Relaxed structures from a DFT study of interstitial H in amorphous InGaZnO4

They can include metastable forms and reference structures, such as a clean host or a free molecule. Learned potentials proposed many of the starting structures, and made any amorphous part.

A periodic cell (Ga24HIn24O96Zn24, charge +1), relaxed in r2SCAN:
169
Lattice="12.9229 0 0 0 12.9229 0 0 0 12.9229" pbc="T T T"
Ga 11.179 1.929 0.043
O 5.893 0.678 0.141
O 9.68 2.969 0.088
O 8.516 8.349 0.091
Ga 6.969 5 0.225
Ga 12.663 10.851 0.25
In 3.79 0.431 0.672
O 1.602 3.981 0.669
O 8.764 5.509 0.67
O 11.213 9.885 0.739
O 10.662 0.194 0.805
Ga 9.636 7.089 1.006
O 6.54 10.582 1.127
Ga 3.367 4.209 1.222
O 4.721 8.237 1.293
In 6.8 8.449 1.269
O 3.394 11.087 1.292
O 0.314 11.837 1.62
Ga 0.182 0.764 1.691
O 12.043 2.329 1.685
O 6.892 3.753 1.69
Ga 1.77 6.959 1.835
O 2.061 0.915 1.948
Zn 6.512 1.139 1.914
In 9.173 3.878 1.946
In 12.813 4.351 1.931
H 7.639 11.713 1.914
O 7.979 12.638 1.916
Ga 5.084 11.053 2.124
O 3.259 5.9 2.168
Ga 9.768 12.864 2.376
Zn 2.073 11.804 2.53
O 4.927 12.849 2.5
O 10.379 7.644 2.563
Zn 10.958 9.516 2.637
O 2.239 8.544 2.673
O 3.675 3.323 2.815
O 0.381 6.262 2.807
O 7.225 7.225 2.816
O 10.95 4.483 2.934
Ga 4.055 8.388 2.974
O 10.375 11.415 3.302
O 9.583 1.506 3.362
O 4.893 9.953 3.544
O 12.674 0.718 3.592
Ga 6.727 3.691 3.597
O 6.518 1.828 3.724
In 2.137 2.211 3.764
Zn 3.857 5.067 3.837
Zn 11.069 6.307 3.796
In 11.447 2.421 3.875
O 0.495 3.451 3.855
O 8.469 4.249 3.898
O 12.305 9.716 4.099
Zn 1.353 9.369 4.207
Ga 6.349 6.696 4.29
O 1.653 11.288 4.268
Zn 5.065 0.621 4.379
O 5.705 4.958 4.355
O 4.593 7.411 4.414
In 12.421 11.859 4.559
Zn 0.971 6.293 4.735
O 8.005 9.809 4.715
Zn 8.171 1.304 4.783
O 3.262 0.998 4.882
Zn 9.247 11.246 4.902
Zn 6.054 10.2 5.058
O 2.729 5.504 5.371
O 10.283 7.582 5.406
O 12.201 5.691 5.455
Zn 9.255 3.973 5.64
O 1.539 7.991 5.577
O 5.098 12.028 5.607
Ga 8.597 8.343 5.655
Zn 11.624 8.921 5.678
O 11.05 2.956 5.874
Zn 12.879 3.91 5.935
O 7.169 7.187 5.853
Zn 3.4 7.365 5.919
In 2.745 12.219 5.947
O 8.155 12.593 5.878
O 7.808 2.741 6.015
O 10.855 11.743 6.061
O 1.744 3.015 6.322
O 0.637 12.769 6.385
Ga 2.893 4.373 6.815
Zn 10.941 6.231 6.83
O 2.519 10.374 6.824
Zn 6.488 12.005 6.939
O 5.932 9.853 6.974
O 4.566 3.772 7.307
Zn 1.253 9.028 7.261
O 12.303 9.584 7.326
O 9.675 4.829 7.417
O 8.68 8.764 7.474
Zn 4.134 9.881 7.614
In 9.408 12.457 7.628
In 0.995 1.588 7.718
Ga 7.65 2.235 7.72
O 4.133 7.744 7.69
In 12.355 11.692 7.739
In 6.601 8.059 7.819
O 2.924 0.602 7.855
O 6.257 1.022 7.939
O 12.792 3.551 8.07
In 10.851 2.843 8.162
O 9.26 1.503 8.255
In 4.418 1.976 8.339
O 2.306 5.385 8.27
O 11.308 7.193 8.413
O 12.033 0.902 8.498
Zn 5.767 4.646 8.639
In 10.395 9.117 8.613
O 7.599 11.804 8.65
O 6.914 6.197 8.737
O 7.491 3.606 8.939
Ga 8.546 5.171 8.865
Ga 2.973 7.002 8.921
O 10.549 11.236 8.851
O 1.44 8.066 9.007
Zn 0.806 4.629 9.278
O 3.976 10.797 9.319
O 0.823 11.717 9.459
Ga 12.687 7.479 9.571
Ga 6.455 0.001 9.7
In 2.864 12.536 9.81
O 6.323 8.745 9.911
O 4.705 3.542 10
O 4.731 0.772 10.088
O 1.512 1.46 10.079
O 10.263 3.74 10.056
Zn 8.038 10.61 10.154
O 9.07 8.989 10.319
O 8.99 6.018 10.442
O 11.906 8.96 10.37
In 12.574 0.422 10.495
O 12.806 5.913 10.52
O 3.788 6.504 10.494
Ga 5.103 10.002 10.5
Zn 0.392 10.223 10.521
O 7.381 1.157 10.795
O 6.266 11.393 10.915
In 8.771 2.648 11.029
O 1.882 4.295 10.967
Ga 3.712 4.713 10.954
In 7.633 7.474 11.002
O 10.568 1.113 11.239
In 10.745 5.35 11.418
In 5.613 2.219 11.573
O 11.877 11.609 11.624
O 7.051 3.74 11.816
O 4.005 9.269 11.792
O 8.803 11.326 11.919
O 2.928 12.267 11.916
In 1.729 2.412 11.983
In 10.352 9.104 11.957
Ga 10.213 12.386 12.053
Ga 0.861 5.43 12.176
O 1.128 9.97 12.318
O 0.067 1.278 12.514
O 6.349 6.711 12.533
O 10.853 7.128 12.513
In 4.11 7.184 12.534
Ga 2.861 10.509 12.528
Zn 7.034 11.975 12.642
O 3.69 2.338 12.685
O 4.292 4.974 12.704
O 12.209 4.627 12.766
O 1.828 6.846 12.894

A periodic cell (Ga24HIn24O96Zn24, charge +1), relaxed in HSE06:
169
Lattice="12.9229 0 0 0 12.9229 0 0 0 12.9229" pbc="T T T"
O 5.881 0.682 0.136
Ga 11.179 1.924 0.052
O 9.662 2.932 0.128
O 8.511 8.348 0.092
Ga 6.983 4.998 0.224
Ga 12.681 10.839 0.228
In 3.788 0.428 0.657
O 1.592 3.984 0.67
O 8.772 5.508 0.673
O 11.235 9.871 0.713
O 10.687 0.185 0.819
Ga 9.637 7.089 0.998
O 6.541 10.581 1.137
Ga 3.343 4.248 1.233
O 4.737 8.208 1.288
In 6.804 8.459 1.276
O 3.398 11.084 1.287
O 0.336 11.833 1.582
Ga 0.173 0.75 1.682
O 12.052 2.326 1.68
O 6.908 3.773 1.693
Ga 1.76 6.961 1.836
O 2.055 0.911 1.941
Zn 6.51 1.126 1.913
In 9.179 3.892 1.949
In 12.811 4.34 1.932
H 7.642 11.723 1.901
O 7.985 12.641 1.892
Ga 5.08 11.052 2.124
O 3.248 5.913 2.186
Ga 9.772 12.857 2.376
O 10.396 7.639 2.544
Zn 2.07 11.804 2.523
O 4.917 12.847 2.487
Zn 10.957 9.524 2.624
O 2.243 8.541 2.667
O 3.661 3.341 2.806
O 0.386 6.244 2.809
O 7.229 7.259 2.826
O 10.958 4.471 2.929
Ga 4.057 8.376 2.961
O 10.339 11.39 3.285
O 9.594 1.48 3.379
O 4.9 9.939 3.53
O 12.62 0.678 3.564
Ga 6.74 3.691 3.591
O 6.509 1.832 3.719
In 2.15 2.207 3.725
O 0.496 3.409 3.845
Zn 3.868 5.074 3.849
Zn 11.091 6.305 3.782
In 11.448 2.404 3.869
O 8.485 4.218 3.897
O 12.304 9.736 4.1
Zn 1.349 9.375 4.195
O 5.724 4.966 4.334
Ga 6.352 6.707 4.289
O 1.65 11.299 4.268
Zn 5.046 0.618 4.372
O 4.59 7.405 4.404
In 12.43 11.859 4.585
Zn 0.973 6.292 4.749
O 8.001 9.812 4.747
Zn 8.166 1.311 4.782
O 3.238 0.999 4.874
Zn 9.241 11.254 4.896
Zn 6.043 10.195 5.065
O 2.73 5.492 5.384
O 10.286 7.598 5.409
O 12.203 5.685 5.46
O 1.541 8 5.57
O 5.098 12.031 5.605
Zn 9.266 3.945 5.65
Ga 8.598 8.343 5.664
Zn 11.623 8.943 5.681
O 7.164 7.202 5.849
O 11.055 2.94 5.864
Zn 12.86 3.891 5.94
Zn 3.4 7.359 5.915
In 2.731 12.229 5.949
O 8.164 12.598 5.883
O 7.803 2.738 6.022
O 10.861 11.746 6.059
O 1.716 3.018 6.363
O 0.63 12.768 6.399
Ga 2.875 4.366 6.83
Zn 10.932 6.237 6.827
O 2.533 10.392 6.821
Zn 6.494 12.019 6.933
O 5.929 9.849 6.986
O 4.537 3.752 7.322
Zn 1.261 9.045 7.253
O 12.311 9.605 7.327
O 9.681 4.824 7.433
O 8.687 8.743 7.487
Zn 4.131 9.881 7.635
In 9.41 12.466 7.617
In 0.987 1.581 7.735
Ga 7.652 2.236 7.725
O 4.107 7.75 7.693
In 6.614 8.069 7.823
In 12.348 11.699 7.751
O 2.917 0.61 7.867
O 6.257 1.03 7.944
O 12.768 3.536 8.099
O 9.271 1.507 8.229
In 10.842 2.848 8.193
In 4.418 1.965 8.345
O 2.298 5.387 8.279
O 11.316 7.218 8.4
O 12.039 0.894 8.519
Zn 5.756 4.634 8.632
In 10.392 9.12 8.616
O 6.897 6.192 8.689
O 7.611 11.826 8.65
Ga 8.516 5.186 8.846
O 10.534 11.23 8.826
O 7.485 3.614 8.925
Ga 2.962 7.004 8.924
O 1.433 8.07 9.003
Zn 0.799 4.629 9.281
O 3.974 10.79 9.344
O 0.827 11.722 9.458
Ga 12.685 7.487 9.563
Ga 6.465 0.01 9.702
In 2.868 12.534 9.812
O 6.327 8.721 9.92
O 4.694 3.543 10.012
O 4.737 0.768 10.079
O 1.514 1.451 10.092
O 10.255 3.724 10.097
Zn 8.079 10.652 10.164
O 9.081 9.008 10.331
O 8.982 6.03 10.419
O 11.909 8.965 10.367
In 12.586 0.425 10.505
O 12.797 5.923 10.514
O 3.766 6.5 10.5
Ga 5.124 9.997 10.501
Zn 0.412 10.215 10.507
O 7.376 1.181 10.786
O 6.283 11.391 10.906
O 1.867 4.294 10.977
Ga 3.695 4.711 10.961
In 7.651 7.489 11.019
In 8.766 2.653 11.076
O 10.579 1.114 11.259
In 10.751 5.361 11.389
In 5.604 2.216 11.567
O 11.891 11.618 11.62
O 7.044 3.727 11.83
O 4.032 9.269 11.801
O 8.812 11.36 11.923
O 2.951 12.256 11.91
In 1.728 2.416 11.983
In 10.37 9.088 11.95
Ga 10.237 12.389 12.069
Ga 0.85 5.434 12.179
O 1.149 9.97 12.3
O 0.071 1.291 12.511
O 6.36 6.696 12.519
O 10.831 7.122 12.491
In 4.125 7.183 12.522
Ga 2.878 10.505 12.522
Zn 7.031 11.973 12.644
O 3.679 2.317 12.661
O 4.265 4.983 12.708
O 12.196 4.651 12.769
O 1.822 6.838 12.903

A periodic cell (Ga24HIn24O96Zn24, net moment 1 μB), relaxed in r2SCAN:
169
Lattice="12.9229 0 0 0 12.9229 0 0 0 12.9229" pbc="T T T"
Ga 11.269 2.016 0.027
O 1.844 6.891 0.034
O 5.883 0.625 0.094
O 8.503 8.311 0.104
Ga 6.745 5.057 0.246
Ga 12.713 10.821 0.276
In 3.842 0.427 0.683
O 11.263 9.849 0.746
O 10.761 0.283 0.819
O 1.771 4.028 0.755
O 8.505 5.456 0.904
O 6.378 10.449 0.864
Ga 9.498 7.012 1.098
In 6.708 8.418 1.174
Ga 3.693 4.18 1.285
O 4.632 8.197 1.304
O 3.405 11.113 1.324
H 7.739 2.273 1.423
O 5.81 4.161 1.596
O 8.041 12.65 1.603
Ga 0.178 0.753 1.682
O 12.072 2.36 1.719
O 0.325 11.821 1.653
O 2.086 0.893 1.927
Zn 6.658 1.025 1.877
Ga 1.858 6.909 1.904
In 9.256 3.786 1.961
In 12.911 4.337 1.985
Ga 5.16 11.037 2.051
O 3.335 5.866 2.26
Ga 9.687 12.899 2.299
O 5.07 12.827 2.467
O 10.329 7.631 2.6
Zn 10.923 9.516 2.634
Zn 2.089 11.811 2.568
O 7.191 7.33 2.797
O 2.278 8.498 2.769
O 0.412 6.268 2.86
O 3.68 3.273 2.963
O 10.956 4.477 2.985
Ga 4.105 8.404 3.025
O 9.616 1.58 3.317
Ga 6.347 3.698 3.324
O 10.351 11.48 3.274
O 4.973 9.981 3.504
O 12.765 0.738 3.603
O 6.445 1.849 3.672
O 8.126 4.177 3.653
In 2.125 2.138 3.775
Zn 11.149 6.324 3.798
In 11.486 2.422 3.937
O 0.547 3.453 3.877
Zn 3.755 5.007 3.942
O 12.282 9.745 4.081
Ga 6.347 6.634 4.204
Zn 1.319 9.36 4.208
Zn 5.073 0.556 4.346
O 1.651 11.264 4.298
O 5.628 4.944 4.45
O 4.716 7.53 4.52
In 12.411 11.884 4.549
Zn 8.185 1.6 4.72
O 3.257 0.871 4.838
Zn 0.971 6.339 4.809
O 8.05 9.73 4.812
Zn 9.195 11.273 4.834
Zn 6.087 10.166 5.064
O 10.408 7.601 5.417
O 2.726 5.565 5.468
O 12.24 5.63 5.489
Zn 8.257 4.756 5.638
O 7.557 6.684 5.636
O 1.546 8.033 5.624
Ga 8.662 8.207 5.638
O 5.157 11.982 5.618
Zn 11.614 9.051 5.712
O 8.204 12.749 5.762
Zn 0.073 3.882 5.933
Zn 3.428 7.42 5.94
O 11.475 2.611 5.986
O 7.783 2.94 6.042
In 2.729 12.179 5.99
O 10.856 11.649 6.054
O 1.847 3.005 6.345
O 0.63 12.726 6.407
Zn 10.967 6.201 6.827
Ga 2.924 4.4 6.883
O 5.944 9.643 6.905
O 2.574 10.373 6.924
Zn 6.546 12.237 6.864
O 9.582 4.886 7.3
Zn 1.265 9.054 7.309
O 4.604 3.811 7.364
O 12.31 9.588 7.395
O 8.689 8.56 7.474
In 9.425 12.471 7.539
In 0.976 1.583 7.675
Ga 7.697 2.304 7.714
O 4.119 7.737 7.726
Zn 4.216 9.87 7.668
In 12.343 11.69 7.8
O 2.931 0.621 7.866
O 6.295 1.097 7.917
In 6.639 8.035 7.936
In 10.877 2.85 8.016
O 9.292 1.509 8.18
O 12.851 3.507 8.152
O 2.286 5.377 8.327
In 4.433 1.995 8.365
O 11.325 7.149 8.443
O 12.074 0.851 8.551
In 10.392 9.059 8.623
O 7.604 11.831 8.567
Zn 5.835 4.642 8.7
O 6.998 6.171 8.748
O 10.459 11.194 8.829
Ga 8.701 5.136 8.934
Ga 2.934 7.018 8.921
O 7.556 3.608 9.012
O 1.412 8.082 9.051
O 4.163 10.89 9.319
Zn 0.794 4.612 9.359
O 0.874 11.688 9.476
Ga 12.677 7.455 9.631
Ga 6.511 12.92 9.719
In 2.912 12.539 9.818
O 10.234 3.817 9.905
O 4.758 3.544 10.034
O 6.309 8.708 9.953
O 4.795 0.775 10.085
Zn 8.234 10.722 10.13
O 1.618 1.464 10.172
O 9.078 8.972 10.316
O 11.896 8.941 10.431
In 12.691 0.459 10.535
O 9.023 5.993 10.54
O 3.773 6.536 10.464
O 12.826 5.911 10.604
Ga 5.227 10.076 10.561
Zn 0.398 10.211 10.551
O 7.453 1.182 10.771
Ga 3.724 4.742 10.914
O 6.463 11.412 10.946
In 8.807 2.691 10.983
O 1.912 4.291 10.997
In 7.664 7.473 11.013
O 10.632 1.17 11.255
In 10.786 5.257 11.518
In 5.668 2.199 11.609
O 11.996 11.662 11.657
O 4.034 9.325 11.766
O 9.021 11.253 11.903
O 2.964 12.279 11.922
O 7.098 3.699 11.958
In 10.332 9.035 12.017
In 1.821 2.453 12.092
Ga 10.331 12.43 12.084
Ga 0.969 5.415 12.259
O 1.177 9.953 12.338
O 6.301 6.784 12.483
In 4.052 7.247 12.48
O 0.133 1.325 12.557
O 4.258 5.081 12.628
O 10.76 7.017 12.632
Ga 2.897 10.535 12.552
O 3.787 2.389 12.775
O 12.33 4.589 12.817
Zn 7.265 11.905 12.797
O 9.895 3.25 12.857

A periodic cell (Ga24HIn24O96Zn24, net moment 1 μB), relaxed in HSE06:
169
Lattice="12.9229 0 0 0 12.9229 0 0 0 12.9229" pbc="T T T"
O 1.697 6.819 0.029
O 5.81 0.657 0.109
O 8.566 8.344 0.126
Ga 12.778 10.774 0.151
O 9.594 2.756 0.295
Ga 6.833 5.067 0.259
In 3.77 0.436 0.705
O 1.624 4.072 0.736
O 11.369 9.782 0.7
H 8.656 1.246 0.831
O 8.626 5.429 0.843
O 11.018 0.166 0.992
Ga 9.554 7.01 1.077
O 6.561 10.615 1.06
Ga 3.653 4.204 1.242
In 6.788 8.529 1.23
O 8.295 0.446 1.279
O 4.711 8.256 1.295
O 3.435 11.1 1.305
O 0.447 11.745 1.515
Ga 12.916 0.639 1.589
O 5.9 4.101 1.552
O 12.102 2.423 1.735
Zn 6.492 1.031 1.888
Ga 1.818 6.901 1.868
O 2.007 0.861 1.95
In 9.363 3.864 2.038
Ga 5.137 11.04 2.093
In 0.071 4.287 2.177
O 3.328 5.889 2.221
Ga 9.836 0.017 2.371
Zn 2.074 11.782 2.544
O 4.975 12.819 2.52
O 10.38 7.637 2.566
Zn 10.88 9.574 2.583
O 7.216 7.265 2.717
O 2.274 8.486 2.722
O 3.645 3.313 2.891
O 0.444 6.238 2.919
Ga 4.094 8.382 2.997
O 11.036 4.514 3.064
O 9.883 11.288 3.076
Ga 6.391 3.702 3.297
O 9.626 1.539 3.428
O 12.45 0.552 3.48
O 4.936 9.959 3.518
O 6.454 1.853 3.641
O 8.162 4.15 3.648
In 2.196 2.084 3.682
Zn 11.195 6.396 3.831
Zn 3.769 5.035 3.915
In 11.489 2.357 3.988
O 0.573 3.295 3.974
O 12.266 9.838 4.05
Zn 1.279 9.36 4.146
Ga 6.385 6.626 4.158
O 1.715 11.277 4.314
Zn 5.069 0.569 4.391
O 5.641 4.943 4.387
O 4.741 7.503 4.478
In 12.55 11.884 4.7
Zn 8.164 1.586 4.755
Zn 9.055 11.215 4.793
O 3.268 0.955 4.927
Zn 0.984 6.364 4.886
O 7.949 9.645 4.874
Zn 6.01 10.123 5.109
O 10.431 7.689 5.444
O 2.742 5.546 5.47
O 12.264 5.634 5.543
Zn 8.257 4.729 5.647
O 7.602 6.63 5.565
O 1.614 8.067 5.588
O 5.132 11.983 5.645
Ga 8.649 8.163 5.679
Zn 11.406 9.349 5.707
O 8.178 12.715 5.763
Zn 3.474 7.401 5.925
O 11.446 2.606 6.017
Zn 0.041 3.859 5.991
O 10.806 11.473 5.969
In 2.757 12.21 6.024
O 7.749 2.929 6.054
O 1.768 3.034 6.523
O 0.601 12.7 6.452
Zn 10.955 6.254 6.828
Ga 2.877 4.422 6.923
Zn 6.538 12.201 6.895
O 5.921 9.677 6.978
O 2.544 10.426 6.968
Zn 1.239 9.072 7.228
O 9.588 4.882 7.323
O 4.532 3.784 7.372
O 12.3 9.593 7.417
O 8.679 8.489 7.521
In 9.444 12.472 7.481
Ga 7.661 2.286 7.726
O 4.083 7.759 7.73
Zn 4.168 9.87 7.702
In 0.929 1.577 7.787
O 2.904 0.6 7.883
O 6.255 1.087 7.918
In 12.369 11.648 7.916
In 10.762 2.946 8.004
In 6.624 8.066 7.987
O 9.285 1.505 8.126
O 12.733 3.458 8.279
O 2.224 5.458 8.335
In 4.393 1.975 8.354
O 11.315 7.132 8.488
O 12.068 0.746 8.605
O 6.906 6.132 8.563
In 10.372 9.038 8.649
O 7.638 11.89 8.58
Zn 5.761 4.616 8.668
O 10.398 11.169 8.79
Ga 8.556 5.164 8.88
Ga 2.92 7.069 8.945
O 7.479 3.612 8.973
O 1.419 8.191 9.1
Zn 0.784 4.597 9.357
O 4.137 10.86 9.368
O 0.921 11.639 9.517
Ga 12.699 7.464 9.609
Ga 6.503 0.023 9.711
In 2.917 12.527 9.824
O 10.087 3.831 9.955
O 6.304 8.653 9.993
O 4.778 0.791 10.088
O 1.6 1.439 10.145
O 4.686 3.558 10.055
Zn 8.458 10.944 10.163
O 8.979 6.146 10.392
O 11.957 8.956 10.411
O 9.131 9.102 10.401
Zn 0.707 9.975 10.398
O 3.732 6.572 10.493
Ga 5.275 10.074 10.548
In 12.697 0.424 10.582
O 12.821 5.93 10.606
O 7.405 1.22 10.786
Ga 3.671 4.779 10.92
O 6.478 11.42 10.915
O 1.875 4.269 11.005
In 8.794 2.671 11.123
In 7.717 7.596 11.105
In 10.775 5.398 11.239
O 10.722 1.323 11.376
In 5.628 2.238 11.596
O 11.958 11.685 11.652
O 4.121 9.34 11.802
O 7.083 3.725 11.933
O 8.99 11.584 11.944
O 2.969 12.299 11.931
In 1.831 2.415 12.039
In 10.473 8.99 11.996
Ga 10.426 12.583 12.237
Ga 0.85 5.303 12.281
O 1.263 9.903 12.251
O 12.088 4.252 12.511
O 6.357 6.789 12.518
In 4.135 7.261 12.495
Ga 2.945 10.544 12.535
O 0.173 1.341 12.572
O 4.21 5.117 12.631
O 10.797 6.97 12.58
Zn 7.193 12.024 12.701
O 3.74 2.43 12.824
Ga 11.442 2.429 12.869

A periodic cell (Ga24HIn24O96Zn24, charge -1), relaxed in r2SCAN:
169
Lattice="12.9229 0 0 0 12.9229 0 0 0 12.9229" pbc="T T T"
O 1.872 6.894 0.012
O 5.943 0.655 0.129
O 8.517 8.314 0.155
Ga 6.723 5.054 0.253
Ga 12.691 10.839 0.29
O 10.615 0.329 0.732
In 3.896 0.438 0.702
O 11.278 9.817 0.746
O 1.793 4.008 0.77
O 8.481 5.469 0.912
O 6.334 10.413 0.877
Ga 9.508 6.995 1.086
In 6.737 8.397 1.22
Ga 3.711 4.172 1.311
O 4.659 8.158 1.311
O 3.393 11.086 1.339
H 8.118 2.423 1.496
O 5.826 4.185 1.649
Ga 0.193 0.802 1.67
O 11.994 2.343 1.695
O 0.28 11.865 1.664
O 7.994 12.54 1.723
O 2.088 0.925 1.904
Zn 6.734 1.052 1.893
In 9.19 3.788 1.939
Ga 1.845 6.897 1.885
In 12.885 4.322 1.968
Ga 5.152 11.046 2.077
O 3.323 5.866 2.251
Ga 9.669 12.86 2.28
Zn 2.091 11.853 2.547
O 5.013 12.826 2.491
O 10.344 7.597 2.594
Zn 10.943 9.473 2.632
O 2.244 8.504 2.717
O 0.401 6.254 2.839
O 10.909 4.447 2.949
O 7.181 7.343 2.888
O 3.658 3.29 2.997
Ga 4.066 8.409 2.999
O 10.405 11.44 3.227
Ga 6.403 3.747 3.389
O 9.67 1.353 3.519
O 4.913 9.981 3.518
O 12.816 0.777 3.611
O 6.467 1.883 3.676
O 8.163 4.3 3.744
In 2.091 2.169 3.8
Zn 11.145 6.311 3.777
In 11.447 2.405 3.935
O 0.487 3.47 3.871
Zn 3.78 5.045 3.941
O 12.301 9.727 4.066
Zn 1.306 9.346 4.187
Zn 5.06 0.622 4.335
Ga 6.313 6.699 4.312
O 1.663 11.257 4.266
O 5.634 4.98 4.506
O 4.621 7.516 4.491
In 12.422 11.876 4.462
O 7.983 9.82 4.74
Zn 9.182 11.306 4.741
O 3.234 0.898 4.841
Zn 8.15 1.428 4.759
Zn 0.957 6.342 4.784
Zn 6.04 10.204 5.049
O 12.188 5.679 5.447
O 10.334 7.755 5.423
O 2.708 5.563 5.464
Zn 8.506 4.513 5.605
O 1.554 8.023 5.599
O 5.109 12.034 5.614
Ga 8.6 8.362 5.664
Zn 11.439 9.314 5.73
O 8.161 12.614 5.835
Zn 0.027 3.919 5.935
O 7.255 7.087 5.867
Zn 3.406 7.418 5.95
In 2.768 12.155 5.945
O 11.412 2.682 5.989
O 10.877 11.476 6.004
O 7.8 2.79 6.054
O 1.838 3.022 6.27
O 0.645 12.722 6.375
Zn 10.93 6.346 6.765
Ga 2.945 4.38 6.856
O 2.54 10.373 6.928
Zn 6.485 12.029 6.945
O 5.933 9.807 6.951
O 9.465 5.101 7.157
Zn 1.246 9.014 7.274
O 4.623 3.801 7.362
O 12.326 9.572 7.424
O 8.685 8.797 7.492
In 1.046 1.573 7.613
In 9.381 12.314 7.565
Ga 7.725 2.191 7.733
O 4.144 7.752 7.722
Zn 4.174 9.879 7.694
In 6.635 8.052 7.837
In 12.407 11.672 7.787
O 2.96 0.633 7.879
O 6.307 1.01 7.957
In 10.972 2.649 8.059
O 12.911 3.468 8.13
O 9.318 1.38 8.172
O 2.324 5.352 8.316
In 4.485 1.988 8.384
O 12.161 0.835 8.535
O 11.299 7.139 8.457
Zn 5.872 4.659 8.695
In 10.413 9.074 8.659
O 7.594 11.751 8.655
O 10.56 11.208 8.846
O 7.576 3.6 8.932
Ga 8.76 5.112 8.876
O 7.005 6.23 8.858
Ga 2.96 6.997 8.912
O 1.421 8.035 9.021
Zn 0.833 4.582 9.349
O 4.139 10.901 9.34
O 0.897 11.688 9.5
Ga 12.68 7.432 9.618
O 10.22 3.815 9.7
Ga 6.528 12.904 9.766
O 6.358 8.8 9.91
In 2.928 12.564 9.851
O 4.798 3.547 10.029
O 4.81 0.784 10.123
O 1.649 1.457 10.226
Zn 8.072 10.551 10.186
O 9.08 8.891 10.334
O 11.911 8.915 10.444
In 12.724 0.443 10.546
O 9.052 5.914 10.527
O 3.804 6.526 10.459
O 12.843 5.878 10.577
Ga 5.198 10.08 10.58
Zn 0.376 10.214 10.566
O 7.483 1.211 10.755
In 8.798 2.762 10.91
Ga 3.764 4.731 10.923
In 7.617 7.369 10.896
O 1.949 4.282 11
O 6.408 11.425 11.02
O 10.665 1.15 11.166
In 10.807 5.224 11.524
In 5.7 2.199 11.632
O 11.98 11.66 11.662
O 4.003 9.308 11.761
O 7.09 3.742 11.921
O 8.996 11.213 11.886
In 10.309 9.012 12.034
O 2.995 12.284 11.953
Ga 10.285 12.428 11.992
In 1.845 2.448 12.13
Ga 1.008 5.419 12.242
O 1.166 9.984 12.354
O 6.316 6.791 12.459
In 4.073 7.241 12.484
O 0.122 1.337 12.567
O 10.021 3.387 12.597
O 4.293 5.071 12.641
O 10.764 6.998 12.621
Ga 2.893 10.536 12.569
O 3.821 2.396 12.792
O 12.385 4.641 12.835
Ga 11.233 2.016 12.887
Zn 7.28 11.869 12.877
